Relaxed structures: W3Ga on amorphous HfO2

The learned potential PET-MAD made the oxide and the electrode by melting and quenching. DFT then relaxed the atoms toward forces of 0.1 eV/Å.

A periodic stack of oxide and electrode (Ga18Hf42O84W55), relaxed in r2SCAN:
199
Lattice="10.5 0 0 0 10.5 0 0 0 27.2732" pbc="T T T"
O 8.739 3.151 0.073
Hf 3.706 5.73 0.063
Hf 5.398 0.286 0.246
Hf 2.138 0.338 0.429
O 1.101 2.208 0.883
O 6.609 9.228 0.861
Hf 6.638 7.044 0.955
O 10.364 7.74 1.129
O 3.873 9.972 1.43
O 5.349 5.634 1.476
O 8.768 0.758 1.596
O 3.076 4.431 1.589
O 0.333 4.71 1.554
O 3.142 7.039 1.715
Hf 10.014 9.598 1.999
O 5.886 1.092 2.126
O 1.531 9.767 2.052
O 8.156 6.402 2.254
Hf 1.643 3.326 2.553
Hf 10.133 6.261 2.552
O 6.088 7.725 2.877
Hf 3.07 8.739 2.932
O 8.499 8.781 3.039
Hf 6.623 9.677 2.954
Hf 4.068 5.516 3.056
O 2.632 1.68 3.292
Hf 8.798 1.854 3.398
Hf 4.621 1.694 3.576
O 4.931 3.713 3.64
O 0.885 7.529 3.599
O 10.181 0.196 3.728
O 10.49 3.002 3.676
O 7.666 3.322 4.111
O 2.314 4.666 4.07
O 4.804 10.107 4.063
O 3.789 7.205 4.222
O 7.539 0.546 4.261
Hf 7.687 7.081 4.264
O 9.27 5.64 4.369
O 2.154 9.56 4.696
O 6.109 5.975 5.026
Hf 1.101 0.877 5.073
O 6.948 8.853 5.097
O 5.37 1.841 5.456
Hf 6.058 3.867 5.466
O 9.35 8.036 5.493
Hf 0.923 8.096 5.505
O 9.533 1.727 5.554
Hf 9.276 3.893 5.552
Hf 8.774 10.028 5.623
O 2.109 2.356 5.914
Hf 2.206 4.305 6.053
Hf 4.286 6.829 6.115
Hf 5.638 10.24 6.067
O 4.25 4.715 6.318
O 2.246 6.739 6.329
O 0.274 9.98 6.312
O 0.338 4.54 6.526
O 7.641 4.064 6.615
O 4.766 8.605 6.708
O 7.46 10.445 7.107
Ga 4.018 0.582 8.377
Ga 1.633 1.68 9.098
Ga 7.532 10.14 9.086
Ga 4.579 5.627 9.494
Ga 6.014 8.057 9.551
Ga 6.433 2.102 9.73
Ga 1.598 4.261 9.773
Ga 10.036 5.601 9.92
Ga 3.455 8.133 9.933
W 3.877 2.818 10.015
W 7.628 6.314 10.512
Ga 9.302 9.136 10.55
Ga 10.34 0.951 10.839
W 5.406 10.418 10.77
W 2.747 10.456 10.812
W 6.048 4.156 11.246
Ga 8.708 3.846 11.479
W 7.749 1.082 11.814
W 1.909 2.247 11.82
W 3.247 4.588 11.88
W 4.876 6.61 12.001
W 2.02 7.265 12.074
W 9.487 7.095 12.241
W 6.856 8.439 12.156
W 4.766 1.993 12.345
W 0.594 4.907 12.378
W 4.046 9.081 12.7
W 1.046 9.64 12.678
W 7.254 5.796 13.026
W 10.013 2.201 13.192
W 9.044 9.779 13.348
W 6.156 0.02 13.747
W 7.308 3.087 13.756
W 4.995 4.341 13.92
W 2.929 0.812 13.962
Ga 1.929 3.408 14.212
W 2.841 6.011 14.334
W 9.43 5.021 14.48
W 0.188 7.432 14.474
W 5.188 7.088 14.605
W 7.877 7.805 14.674
W 2.518 8.596 14.849
W 8.106 1.045 15.103
W 0.702 0.199 15.219
W 4.832 1.903 15.344
W 7.069 5.467 15.747
W 4.867 9.357 15.655
W 10.092 2.658 15.834
W 4.216 4.578 16.338
W 1.157 5.07 16.38
W 9.132 9.49 16.399
W 6.838 2.987 16.548
W 2.317 2.475 16.62
W 9.206 6.904 16.902
W 3.113 10.488 17.033
W 0.977 8.306 17.062
W 6.49 0.199 17.202
W 3.248 7.171 17.177
W 6.211 7.652 17.367
W 8.83 4.392 17.583
W 0.463 0.374 17.946
Ga 8.66 1.635 17.982
W 4.771 2.251 18.273
Ga 6.065 4.824 18.28
W 0.446 3.076 18.386
W 7.991 9.185 18.638
W 2.963 4.501 18.667
W 0.642 5.923 18.704
W 4.903 9.399 18.783
Ga 7.83 6.431 19.107
W 2.445 1.464 19.244
Ga 2.257 9.158 19.196
Ga 4.589 6.657 19.333
O 5.982 2.335 20.016
O 8.307 10.227 20.499
O 0.332 5.703 20.828
O 5.575 9.314 20.829
Hf 6.496 0.604 20.924
Hf 4.32 2.937 21.031
O 7.642 6.976 20.999
Hf 1.108 3.745 21.072
O 3.051 4.597 21.066
Hf 10.117 0.299 21.247
O 4.887 6.833 21.176
O 2.488 2.001 21.33
O 10.24 2.247 21.68
O 1.426 10.078 21.893
Hf 9.3 6.358 21.964
O 5.459 4.277 22.137
O 9.904 8.497 22.098
O 4.821 1.131 22.178
Hf 6.29 7.946 22.208
O 7.266 1.723 22.505
O 8.725 4.48 22.504
Hf 4.04 5.75 22.645
Hf 3.024 0.519 22.758
Hf 1.292 8.317 22.944
O 2.259 6.559 22.98
Hf 7.044 3.629 23.104
O 6.983 9.684 23.141
O 1.036 3.803 23.2
O 9.65 0.439 23.267
O 7.957 7.248 23.551
O 3.126 9.161 23.591
O 10.404 6.505 23.72
O 5.023 7.257 23.732
Hf 9.999 2.517 23.799
Hf 8.946 9.09 24.047
O 3.447 4.537 24.151
O 2.699 1.615 24.288
Hf 6.661 0.821 24.425
Hf 1.444 5.308 24.546
O 5.564 2.606 24.588
O 0.512 8.953 24.597
O 8.084 2.477 24.718
O 7.112 4.876 24.679
O 9.942 4.285 25.049
Hf 8.778 6.082 25.21
Hf 4.039 8.358 25.31
Hf 3.701 2.929 25.428
O 8.184 10.402 25.421
O 5.246 10.052 25.51
O 0.035 1.933 25.733
O 2.583 6.831 25.791
O 9.097 7.984 25.826
O 2.129 4.127 26.244
Hf 6.918 3.73 26.318
O 0.224 6.031 26.341
Hf 0.616 8.069 26.503
O 2.441 9.284 26.454
O 4.941 4.192 26.624
O 6.762 1.578 26.713
O 5.037 7.265 26.741
Hf 8.981 1.142 26.816
O 7.644 5.686 26.93
O 3.72 1.484 26.994
Hf 0.177 3.794 26.965
O 0.012 10.135 27.266

A periodic stack of oxide and electrode (Ga18Hf42O84W55), relaxed in r2SCAN:
199
Lattice="10.5 0 0 0 10.5 0 0 0 26.5719" pbc="T T T"
O 6.893 9.074 0.043
Hf 7.707 0.363 0.239
O 4.801 1.193 0.22
O 9.584 7.792 0.339
O 7.341 2.299 0.682
O 1.129 5.898 0.951
Hf 2.681 7.466 1.047
O 3.932 9.132 1.129
O 9.422 10.195 1.23
O 4.768 3.361 1.431
O 2.549 1.366 1.647
O 9.863 3.344 1.664
O 7.33 7.153 1.688
Hf 5.708 8.431 1.681
O 4.314 6.58 1.862
Hf 0.482 1.509 1.955
O 6.412 10.356 2.165
Hf 4.592 1.439 2.326
O 6.743 4.738 2.283
O 1.486 8.429 2.34
Hf 9.955 8.305 2.395
Hf 7.892 3.155 2.623
Hf 0.42 4.823 2.7
O 9.554 6.358 2.743
Hf 4.551 4.776 2.821
O 2.471 4.751 3.002
O 0.571 0.146 3.399
O 6.417 1.993 3.437
O 8.954 1.549 3.55
O 0.823 2.804 3.608
Hf 7.422 6.247 3.559
O 3.755 0.111 3.738
O 5.95 8.054 3.697
O 8.586 8.933 3.752
O 3.954 2.773 3.883
Hf 7.43 0.213 4.054
O 8.525 4.421 4.156
Hf 2.015 9.559 4.311
O 5.671 5.362 4.429
O 0.458 7.945 4.514
O 3.069 7.833 4.692
Hf 2.311 3.599 4.868
O 0.648 5.095 4.851
Hf 10.389 1.306 5.16
O 8.272 6.821 5.343
Hf 4.882 8.591 5.311
O 5.867 10.467 5.336
O 2.046 1.659 5.524
O 3.222 5.335 5.531
Hf 4.139 1.265 5.59
O 8.754 0.048 5.679
Hf 9.451 8.539 5.718
Hf 1.719 6.629 5.754
O 0.71 9.956 5.909
Hf 9.086 4.999 6.099
O 3.372 9.919 6.126
O 9.898 2.962 6.239
O 4.134 3.147 6.364
Hf 5.116 5.225 6.475
O 5.416 7.219 6.503
O 10.295 6.76 6.704
O 7.151 4.673 6.752
Ga 2.123 9.352 7.541
Ga 0.083 3.07 8.115
Ga 2.023 4.761 8.349
Ga 6.402 1.469 8.438
W 4.291 2.975 8.452
W 0.364 7.075 8.642
W 6.704 4.111 8.709
W 2.881 7.214 8.954
Ga 8.74 0.442 9.111
Ga 2.213 1.052 9.125
Ga 5.768 7.553 9.148
Ga 9.206 4.987 9.239
Ga 8.391 8.313 9.187
W 0.483 9.505 9.547
W 4.462 5.136 9.646
W 3.687 9.452 9.81
W 6.425 10.012 10.123
W 10.496 1.938 10.44
W 4.521 1.274 10.575
W 7.778 2.47 10.617
W 2.558 3.211 10.595
W 7.249 5.472 10.95
W 1.915 5.786 11.055
W 9.803 7.019 11.094
W 4.535 7.036 11.472
W 1.757 8.36 11.518
W 5.492 3.398 11.62
W 9.304 9.8 11.56
W 9.774 4.293 11.775
W 7.092 8.18 11.766
W 1.706 0.526 11.941
W 4.421 9.624 12.314
W 6.613 0.872 12.659
W 1.343 3.3 12.866
W 9.493 1.5 13.041
Ga 3.576 4.661 12.961
W 7.642 3.584 13.198
W 3.66 1.869 13.301
W 5.955 5.728 13.344
W 8.493 6.425 13.377
W 0.678 6.12 13.646
W 3.119 7.178 13.71
W 0.297 9.015 13.689
W 8.095 9.521 14.141
W 5.697 8.253 14.176
W 2.834 9.829 14.388
W 1.045 1.419 14.729
W 9.833 3.953 14.736
W 5.416 3.167 14.757
W 5.439 0.37 14.909
W 2.327 4.167 15.331
W 8.254 1.826 15.4
W 4.574 5.801 15.587
W 9.108 7.316 15.615
W 7.545 4.944 15.683
W 1.587 7.678 15.828
W 10.118 10.065 15.968
W 3.34 1.97 16.315
W 4.206 8.325 16.339
W 7.074 9.689 16.477
Ga 6.545 7.158 16.8
W 0.166 5.346 16.871
Ga 2.058 10.223 17.013
Ga 6.221 1.921 17.096
W 0.372 2.429 17.08
W 4.439 3.921 17.437
Ga 2.76 6.13 17.549
W 8.577 3.54 17.61
Ga 10.326 8.054 17.811
Ga 4.659 10.469 17.807
Ga 8.817 0.793 17.97
Ga 8.52 6.247 18.142
W 2.099 3.78 18.346
O 7.504 0.087 19.52
O 7.798 3.92 19.46
O 4.658 0.222 19.841
Hf 7.298 2.099 20.191
O 2.221 3.122 20.169
O 5.247 2.847 20.403
Hf 3.549 1.672 20.643
Hf 7.503 5.589 20.701
O 4.745 8.265 20.664
Hf 6.213 9.58 20.751
O 10.388 4.452 20.92
O 5.49 5.519 20.932
O 2.289 6.204 20.891
O 7.434 7.715 20.919
O 1.559 0.672 21.037
Hf 0.291 2.533 20.951
O 9.001 1.787 21.323
Hf 3.997 6.82 21.639
O 10.29 7.945 21.643
O 6.494 1.007 21.819
Hf 0.582 6.044 21.802
O 7.383 3.806 21.897
Hf 0.743 9.713 22.144
Hf 5.356 3.788 22.247
O 2.285 8.462 22.425
O 3.741 2.445 22.502
O 8.758 5.949 22.494
Hf 8.423 8.038 22.612
O 9.187 9.999 22.705
O 6.624 9.242 22.808
O 0.942 2.552 22.897
O 3.826 5.002 23.022
Hf 7.856 0.988 23.295
O 6.254 5.547 23.43
O 1.28 5.359 23.551
O 4.42 7.538 23.634
Hf 2.55 3.554 23.866
Hf 7.89 4.447 23.922
O 8.94 2.631 24.043
O 6.291 2.959 24.073
O 0.998 10.229 24.085
Hf 2.576 8.348 24.387
O 0.475 7.695 24.637
O 7.84 7.877 24.575
Hf 5.887 9.01 24.694
Hf 0.285 1.862 24.756
Hf 4.83 5.81 24.835
O 6.688 0.426 24.919
O 2.517 1.791 24.93
O 3.971 9.739 24.927
O 9.149 0.394 25.255
O 0.888 3.706 25.385
O 4.025 4.006 25.374
O 9.094 5.484 25.353
Hf 0.588 5.749 25.523
O 2.841 6.673 25.621
Hf 10.401 9.35 25.824
O 6.629 4.893 25.855
O 5.619 7.272 25.995
Hf 5.651 2.983 26.116
Hf 2.918 0.454 26.343
Hf 7.733 6.805 26.293
O 1.857 9.063 26.324
O 0.762 0.878 26.541

A periodic stack of oxide and electrode (Ga18Hf42O84W55), relaxed in r2SCAN:
199
Lattice="10.5 0 0 0 10.5 0 0 0 26.5124" pbc="T T T"
O 0.713 1.237 0.02
Hf 4.968 4.467 0.138
O 6.129 1.128 0.215
Hf 1.15 4.464 0.272
Hf 2.17 10.46 0.601
Hf 5.759 9.736 0.903
O 6.806 5.41 1.019
O 8.012 2.652 1.123
Hf 9.726 1.298 1.335
O 1.538 6.261 1.34
O 9.232 6.485 1.29
O 3.812 0.715 1.398
O 10.204 3.672 1.356
O 6.921 8.047 1.362
O 4.235 6.216 1.484
O 4.979 3.249 1.703
O 2.442 3.916 1.799
O 2.195 8.829 1.87
O 9.852 9.667 1.994
Hf 8.511 4.617 2.111
Hf 0.211 7.799 2.088
Hf 6.372 1.911 2.193
O 7.077 0.026 2.369
O 1.34 1.11 2.366
O 4.824 8.84 2.542
Hf 5.825 6.999 2.613
Hf 3.289 2.265 2.711
Hf 2.733 5.53 3.155
O 9.286 1.288 3.405
O 7.364 3.168 3.474
O 6.905 5.57 3.579
O 4.921 1.375 3.725
O 1.577 7.305 3.677
Hf 8.418 9.698 3.728
O 9.499 5.154 3.779
O 9.656 7.885 3.836
Hf 3.308 8.698 3.841
O 4.099 4.054 4.015
O 7.186 8.119 4.033
O 4.216 6.789 4.085
Hf 0.659 0.986 4.335
O 2.253 2.214 4.462
O 1.873 9.873 4.584
O 1.642 4.815 4.672
Hf 8.241 6.558 4.878
O 7.328 0.446 5.105
Hf 8.159 2.309 5.092
Hf 5.977 4.557 5.205
O 9.962 9.944 5.218
O 10.153 2.538 5.426
Hf 0.677 8.21 5.398
O 4.649 9.263 5.417
Hf 5.267 0.739 5.625
O 8.154 4.462 5.75
Hf 10.397 4.559 5.746
O 6.268 2.685 5.859
Hf 3.032 3.553 5.87
O 6.429 6.474 5.968
O 10.016 6.623 6.047
O 2.571 7.694 5.961
O 4.335 5.09 6.347
Hf 4.49 7.234 6.371
O 3.844 1.857 6.497
O 1.414 3.862 7.002
Ga 8.914 4.056 8.427
Ga 1.886 10.237 8.505
Ga 5.706 0.976 8.581
W 0.966 3.497 8.903
Ga 8.335 7.536 8.936
Ga 3.402 6.771 8.968
Ga 9.516 9.893 8.969
Ga 5.857 3.402 9.232
W 3.256 1.903 9.38
W 8.042 1.871 9.648
W 4.323 9.408 9.572
W 7.013 9.706 9.843
W 10.05 5.818 10.04
W 5.831 7.313 9.961
W 0.386 1.279 10.128
W 1.222 8.175 10.1
W 7.495 5.305 10.325
W 1.948 5.192 10.523
W 4.534 4.831 10.952
W 5.013 1.526 11.205
W 2.54 10.401 11.25
W 9.809 3.396 11.259
W 3.467 7.586 11.501
W 2.351 2.819 11.59
W 8.105 7.835 11.641
Ga 10.215 9.473 11.729
W 8.217 0.726 11.804
W 6.905 3.388 11.907
W 5.586 9.397 12.112
W 0.525 6.84 12.197
W 5.88 6.17 12.665
W 0.593 1.131 12.866
W 8.77 5.464 13.016
W 4.285 3.608 13.394
W 0.847 4.101 13.447
W 1.844 8.862 13.38
W 2.864 5.926 13.5
W 3.586 0.694 13.597
W 6.259 1.502 13.625
W 9.062 2.597 13.802
W 7.032 8.079 14.053
Ga 9.649 8.21 14.089
W 4.343 8.283 14.084
Ga 8.55 0.182 14.423
W 6.924 4.028 14.589
Ga 0.575 6.274 14.921
W 1.698 2.138 15.089
W 5.028 5.713 15.295
W 0.674 10.076 15.404
W 5.852 10.287 15.456
W 8.191 6.259 15.614
W 4.583 2.587 15.83
W 9.776 4.023 15.807
W 2.395 4.542 15.907
W 3.32 10.096 15.95
W 2.863 7.286 16.101
W 7.326 2.045 16.312
W 8.21 9.133 16.348
W 9.967 1.509 16.62
W 5.62 7.839 16.631
W 10.153 7.612 16.948
W 7.022 4.649 17.236
Ga 2.434 1.498 17.617
Ga 4.33 4.697 17.797
Ga 1.465 9.224 17.767
Ga 5.052 0.899 17.909
W 0.945 3.615 17.996
Ga 7.669 7.21 18.115
Ga 7.486 0.219 18.201
W 1.433 6.389 18.154
W 3.951 8.946 18.199
Ga 8.733 2.934 18.382
W 9.51 5.428 18.419
O 4.157 4.823 19.85
O 1.426 3.38 20.12
O 1.518 6.999 20.116
O 4.127 8.46 20.1
O 0.805 10.404 20.154
O 9.523 5.391 20.487
O 6.55 6.73 20.456
Hf 0.301 1.704 20.638
O 6.367 3.099 20.589
O 8.866 1.628 20.86
Hf 7.539 4.915 20.856
Hf 1.053 5.17 20.894
Hf 4.48 6.562 20.967
Hf 0.66 8.649 20.982
O 9.171 8.657 21.053
O 3.857 1.394 21.214
Hf 4.485 3.315 21.33
O 6.423 10.266 21.318
Hf 7.323 8.342 21.535
Hf 4.315 9.999 21.567
Hf 7.216 1.693 21.946
O 2.839 5.837 22.012
O 2.358 9.396 22.098
O 5.536 5.113 22.189
O 5.111 7.971 22.363
O 0.742 1.944 22.516
O 7.878 3.711 22.555
O 8.089 6.333 22.58
O 0.507 5.057 22.862
O 5.529 2.377 23.004
O 3.224 3.477 23.038
O 0.438 7.898 22.972
O 7.283 8.758 23.436
O 4.583 10.269 23.615
O 7.702 0.98 23.847
Hf 6.902 5.021 23.787
Hf 2.338 5.138 23.894
Hf 9.831 6.409 23.911
Hf 1.713 9.16 24.015
Hf 3.897 1.864 24.116
O 10.423 10.285 24.113
O 3.129 7.561 24.395
Hf 5.276 8.449 24.353
Hf 0.468 1.817 24.474
Hf 8.553 9.755 24.696
O 2.383 0.547 24.802
O 5.987 6.538 25.031
O 9.384 2.757 25.128
O 1.577 3.455 25.064
O 8.465 5.48 25.068
O 6.455 3.804 25.345
O 0.868 5.961 25.27
O 9.205 7.912 25.268
Hf 7.571 2.12 25.569
O 4.169 2.838 25.705
O 6.753 9.058 25.723
O 3.294 5.351 25.794
O 1.452 8.75 26.053
O 8.668 0.425 26.341
Hf 7.699 6.978 26.331
O 4.24 8.845 26.298
Hf 2.876 7.309 26.502

A periodic stack of oxide and electrode (Ga18Hf42O84W55), relaxed in r2SCAN:
199
Lattice="10.5 0 0 0 10.5 0 0 0 26.0109" pbc="T T T"
Hf 5.423 4.713 0.069
O 8.889 8.683 0.057
O 4.593 0.726 0.168
Hf 3.068 2.356 0.441
Hf 3.204 7.445 0.362
Hf 7.22 7.472 0.568
O 1.095 1.803 0.694
O 7.018 0.047 0.942
O 8.831 3.254 0.942
O 9.025 6.389 1.018
O 1.414 6.825 1.246
O 5.294 8.039 1.314
O 3.917 5.821 1.438
O 3.006 9.186 1.438
Hf 7.071 2.181 1.498
O 5.139 3.153 1.505
O 6.658 5.673 1.631
O 0.511 9.852 1.627
Hf 4.914 10.124 1.782
Hf 8.983 9.849 1.911
O 2.659 3.655 2.06
Hf 8.782 4.843 2.245
O 3.235 1.162 2.316
O 0.198 4.239 2.544
O 7.706 8.286 2.459
O 8.532 1.118 2.702
Hf 1.938 5.543 2.722
O 5.772 1.171 2.995
O 7.402 3.521 2.985
Hf 5.24 6.261 2.989
Hf 1.972 10.224 3.06
Hf 4.107 2.929 3.368
O 3.367 6.721 3.792
O 4.181 9.802 3.776
O 0.872 1.214 3.877
O 9.466 9.444 3.852
O 5.335 4.531 4.039
Hf 0.687 3.131 4.168
O 8.36 5.794 4.153
O 0.702 5.993 4.236
O 5.794 7.646 4.301
O 2.587 4.068 4.469
Hf 7.861 8.15 4.479
Hf 8.82 0.883 4.699
O 9.272 2.939 4.667
O 1.941 9.046 4.868
Hf 5.495 0.564 5.001
Hf 7.198 3.892 4.994
O 7.302 9.978 4.989
O 4.137 1.937 5.087
Hf 3.877 8.232 5.116
O 7.019 1.947 5.368
Hf 9.83 5.779 5.759
O 9.28 7.826 6.009
O 10.071 0.161 6.141
O 0.605 4.104 6.069
Hf 2.468 5.233 6.265
O 5.055 9.481 6.325
Hf 0.567 8.867 6.431
O 8.309 4.566 6.556
O 1.012 6.698 6.631
O 3.545 6.979 6.645
Ga 6.439 6.329 6.897
Ga 5.033 4.477 7.77
W 10.456 0.925 7.971
W 0.391 3.497 7.997
W 8.426 7.699 8.046
W 6.037 8.927 7.978
Ga 2.276 10.415 8.114
W 8.544 4.753 8.556
W 0.614 6.348 8.618
Ga 3.948 1.835 8.815
W 3.808 6.937 8.764
W 2.645 4.189 8.992
W 8.785 9.957 9.184
W 6.263 0.474 9.609
W 6.362 3.151 9.608
W 6.465 6.319 9.558
W 0.82 8.715 9.629
W 8.892 2.244 9.683
W 3.979 9.35 9.66
W 1.318 1.722 10.121
W 0.104 4.511 10.525
W 9.12 6.873 10.576
W 4.664 4.857 10.652
W 7.204 8.679 10.682
W 2.177 6.423 10.867
Ga 3.816 1.168 11.326
W 7.68 4.236 11.444
W 10.043 10.342 11.474
W 2.613 3.539 11.641
W 4.49 7.583 11.585
W 7.685 1.189 11.836
W 2.356 9.457 11.775
W 5.524 9.848 12.17
W 10.002 2.787 12.271
W 6.722 6.637 12.448
Ga 0.282 7.799 12.374
W 5.474 2.813 12.699
W 1.613 1.379 13.029
W 9.153 5.607 13.093
W 1.178 5.196 13.24
W 4.023 5.418 13.19
W 8.378 8.887 13.161
W 2.571 7.536 13.726
W 3.806 0.009 14.027
W 9.382 0.898 14.13
W 6.652 0.334 14.245
W 7.99 2.99 14.284
W 6.304 4.872 14.291
W 0.832 9.709 14.289
W 3.206 3.179 14.444
W 5.534 8.191 14.458
Ga 0.557 2.895 14.971
Ga 7.855 6.948 14.967
W 0.025 7.388 15.06
Ga 5.442 2.366 15.423
W 9.754 5.042 15.706
W 1.892 5.247 15.701
W 2.445 0.828 15.935
Ga 4.299 6.23 15.866
W 8.64 9.369 15.883
W 2.744 8.576 16.045
W 5.167 10.007 16.377
W 7.449 1.069 16.648
W 10.383 0.954 16.754
Ga 6.513 7.602 17.014
Ga 8.356 3.403 17.085
Ga 3.336 3.594 17.138
W 0.51 9.113 17.296
Ga 9.172 7.054 17.436
Ga 4.619 1.607 17.828
Ga 0.437 4.215 17.967
O 0.391 2.061 18.289
Ga 3.749 8.914 18.267
Ga 6.861 9.777 18.345
O 0.623 9.222 19.336
Hf 7.405 1.98 19.748
Hf 0.69 0.724 19.782
O 7.496 3.91 19.826
O 1.685 6.388 19.987
O 5.331 1.707 20.117
O 5.585 6.048 20.081
O 9.131 0.94 20.229
Hf 10.489 7.464 20.207
O 3.823 8.6 20.165
O 6.502 9.882 20.265
O 3.205 4.478 20.439
Hf 3.731 6.534 20.44
O 8.432 7.714 20.515
O 2.699 1.109 20.579
Hf 7.455 5.718 20.732
Hf 1.138 4.455 20.767
O 9.764 5.544 20.985
Hf 4.501 10.345 20.99
O 0.349 2.648 21.257
Hf 4.235 2.991 21.31
O 0.525 0.176 21.783
Hf 7.431 8.93 21.753
O 7.493 1.957 21.879
O 0.683 7.994 21.938
Hf 9.47 1.435 22.277
O 6.691 7.137 22.277
O 3.634 6.823 22.444
O 7.712 4.786 22.51
O 4.355 1.281 22.582
O 2.638 3.156 22.597
O 5.315 3.941 22.59
O 5.515 9.374 22.598
O 2.977 9.791 22.621
Hf 2.036 1.178 22.698
O 1.081 5.11 22.729
O 8.532 10.098 23.018
Hf 9.576 5.234 23.181
Hf 2.068 8.087 23.247
Hf 6.898 3.061 23.482
O 9.036 3.029 23.751
Hf 5.415 7.307 23.802
O 9.417 7.038 23.862
O 0.368 1.405 23.981
Hf 2.713 4.707 24.04
Hf 4.58 0.022 24.221
O 6.459 1.048 24.258
O 2.646 0.794 24.736
O 3.875 8.55 24.699
O 1.877 6.559 24.754
O 4.224 5.973 24.885
O 6.482 8.734 24.921
O 0.973 8.799 24.865
Hf 7.813 10.25 24.941
O 4.105 3.485 25.099
O 6.622 6.192 25.092
O 10.095 4.978 25.153
O 1.695 3.662 25.324
Hf 10.235 2.97 25.522
O 6.782 3.35 25.52
Hf 10.389 7.007 25.608
Hf 0.806 0.119 25.677
O 9.342 0.745 25.872
